Relaxed surfaces of Nb2Se (P4/ncc)

Miller indices refer to the conventional cell with roughly a = 7.5 Å, c = 21.1 Å. A slab's termination, or an adsorbate's site, needn't be the most stable one. Unless it was free, the lattice is the bulk crystal's, which may come from another functional.

A (001) slab (40 Nb and 20 Se atoms), relaxed in r2SCAN+rVV10:
60
Lattice="7.5707 0 0 0 7.5707 0 0 0 32.4482" pbc="T T F"
Se 7.192 1.136 7.428
Se 4.164 2.65 7.428
Se 1.136 4.164 7.428
Se 5.678 5.678 7.421
Se 2.65 7.192 7.428
Nb 4.921 0.378 8.607
Nb 1.893 1.893 8.615
Nb 6.435 3.408 8.607
Nb 3.408 4.921 8.607
Nb 0.378 6.435 8.607
Nb 7.194 1.137 10.263
Nb 4.162 2.649 10.263
Nb 1.137 4.162 10.263
Nb 5.678 5.678 10.257
Nb 2.649 7.194 10.263
Nb 4.921 0.379 11.77
Nb 1.893 1.893 11.784
Nb 6.435 3.406 11.77
Nb 3.406 4.921 11.77
Nb 0.379 6.435 11.77
Nb 7.197 1.138 13.434
Nb 4.159 2.648 13.434
Nb 1.138 4.159 13.434
Nb 5.678 5.678 13.415
Nb 2.648 7.197 13.434
Se 4.928 0.375 14.598
Se 1.893 1.893 14.644
Se 6.428 3.41 14.598
Se 3.41 4.928 14.598
Se 0.375 6.428 14.598
Se 5.678 5.678 17.805
Se 4.161 1.143 17.851
Se 7.196 2.643 17.851
Se 2.643 4.161 17.851
Se 1.143 7.196 17.851
Nb 6.433 0.373 19.014
Nb 1.893 1.893 19.033
Nb 4.923 3.412 19.014
Nb 0.373 4.923 19.014
Nb 3.412 6.433 19.014
Nb 4.165 1.136 20.678
Nb 7.192 2.649 20.678
Nb 2.649 4.165 20.678
Nb 5.678 5.678 20.665
Nb 1.136 7.192 20.678
Nb 6.434 0.377 22.185
Nb 1.893 1.893 22.191
Nb 4.922 3.408 22.185
Nb 0.377 4.922 22.185
Nb 3.408 6.434 22.185
Nb 4.163 1.136 23.841
Nb 7.193 2.65 23.841
Nb 2.65 4.163 23.841
Nb 5.678 5.678 23.833
Nb 1.136 7.193 23.841
Se 6.435 0.378 25.021
Se 1.893 1.893 25.027
Se 4.921 3.407 25.021
Se 0.378 4.921 25.021
Se 3.407 6.435 25.021
